Relaxed structures: Pt(111) on Al2O3(01−12) (corundum structure)

The metal film is strained to fit the substrate, and the learned potential PET-MAD placed it. DFT then relaxed the substrate's upper half and the film's two nearest planes, with the rest of the film rigid.

The substrate's slab alone (36 Al and 54 O atoms), relaxed in r2SCAN+rVV10:
90
Lattice="0 5.1205 0 -14.2563 0 0 0 0 28.7341" pbc="T T F"
O -13.491 1.453 5.5
O -8.739 1.453 5.5
O -3.987 1.453 5.5
O -12.646 4.013 5.5
O -7.894 4.013 5.5
O -3.142 4.013 5.5
Al -12.015 0.559 5.905
Al -7.263 0.559 5.905
Al -2.511 0.559 5.905
Al -14.122 3.12 5.905
Al -9.37 3.12 5.905
Al -4.618 3.12 5.905
O -10.951 2.035 6.42
O -6.199 2.035 6.42
O -1.447 2.035 6.42
O -10.434 4.595 6.42
O -5.682 4.595 6.42
O -0.93 4.595 6.42
Al -9.52 0.916 7.186
Al -4.768 0.916 7.186
Al -0.016 0.916 7.186
Al -11.865 3.477 7.186
Al -7.113 3.477 7.186
Al -2.361 3.477 7.186
O -12.614 0.176 7.635
O -7.862 0.176 7.635
O -3.11 0.176 7.635
O -13.524 2.736 7.635
O -8.771 2.736 7.635
O -4.019 2.736 7.635
O -10.242 1.002 8.912
O -5.49 1.002 8.912
O -0.738 1.002 8.912
O -11.143 3.562 8.912
O -6.391 3.562 8.912
O -1.639 3.562 8.912
Al -11.883 0.23 9.304
Al -7.13 0.23 9.304
Al -2.378 0.23 9.304
Al -14.255 2.791 9.304
Al -9.502 2.791 9.304
Al -4.75 2.791 9.304
O -12.8 1.672 9.998
O -8.048 1.672 9.998
O -3.296 1.672 9.998
O -13.336 4.233 9.998
O -8.584 4.233 9.998
O -3.832 4.233 9.998
Al -14.255 0.554 10.691
Al -9.502 0.554 10.691
Al -4.75 0.554 10.691
Al -11.882 3.115 10.691
Al -7.13 3.115 10.691
Al -2.378 3.115 10.691
O -10.242 2.343 11.082
O -5.49 2.343 11.082
O -0.738 2.343 11.082
O -11.143 4.903 11.082
O -6.391 4.903 11.082
O -1.639 4.903 11.082
O -13.524 0.609 12.359
O -8.772 0.609 12.359
O -4.02 0.609 12.359
O -12.613 3.169 12.359
O -7.861 3.169 12.359
O -3.109 3.169 12.359
Al -9.52 2.429 12.808
Al -4.768 2.429 12.808
Al -0.016 2.429 12.808
Al -11.865 4.989 12.808
Al -7.113 4.989 12.808
Al -2.361 4.989 12.808
O -10.951 1.31 13.573
O -6.199 1.31 13.573
O -1.447 1.31 13.573
O -10.434 3.87 13.573
O -5.682 3.87 13.573
O -0.93 3.87 13.573
Al -14.122 0.226 14.088
Al -9.37 0.226 14.088
Al -4.618 0.226 14.088
Al -12.015 2.786 14.088
Al -7.263 2.786 14.088
Al -2.511 2.786 14.088
O -13.491 1.893 14.493
O -8.739 1.893 14.493
O -3.987 1.893 14.493
O -12.646 4.453 14.493
O -7.894 4.453 14.493
O -3.142 4.453 14.493

The strained film alone (40 Pt atoms), relaxed in r2SCAN+rVV10:
40
Lattice="0 5.1205 0 -14.2563 0 0 0 0 28.7341" pbc="T T F"
Pt -13.016 0.853 16.802
Pt -10.165 0.853 16.802
Pt -7.313 0.853 16.802
Pt -4.462 0.853 16.802
Pt -1.611 0.853 16.802
Pt -11.59 3.413 16.802
Pt -8.739 3.413 16.802
Pt -5.888 3.413 16.802
Pt -3.036 3.413 16.802
Pt -0.185 3.413 16.802
Pt -13.014 2.501 18.938
Pt -10.163 2.501 18.938
Pt -7.312 2.501 18.938
Pt -4.46 2.501 18.938
Pt -1.609 2.501 18.938
Pt -11.588 5.062 18.938
Pt -8.737 5.062 18.938
Pt -5.886 5.062 18.938
Pt -3.035 5.062 18.938
Pt -0.184 5.062 18.938
Pt -11.587 1.604 21.019
Pt -8.736 1.604 21.019
Pt -5.884 1.604 21.019
Pt -3.033 1.604 21.019
Pt -0.182 1.604 21.019
Pt -13.012 4.164 21.019
Pt -10.161 4.164 21.019
Pt -7.31 4.164 21.019
Pt -4.459 4.164 21.019
Pt -1.607 4.164 21.019
Pt -13.012 0.751 23.286
Pt -10.161 0.751 23.286
Pt -7.31 0.751 23.286
Pt -4.459 0.751 23.286
Pt -1.607 0.751 23.286
Pt -11.587 3.311 23.286
Pt -8.736 3.311 23.286
Pt -5.884 3.311 23.286
Pt -3.033 3.311 23.286
Pt -0.182 3.311 23.286
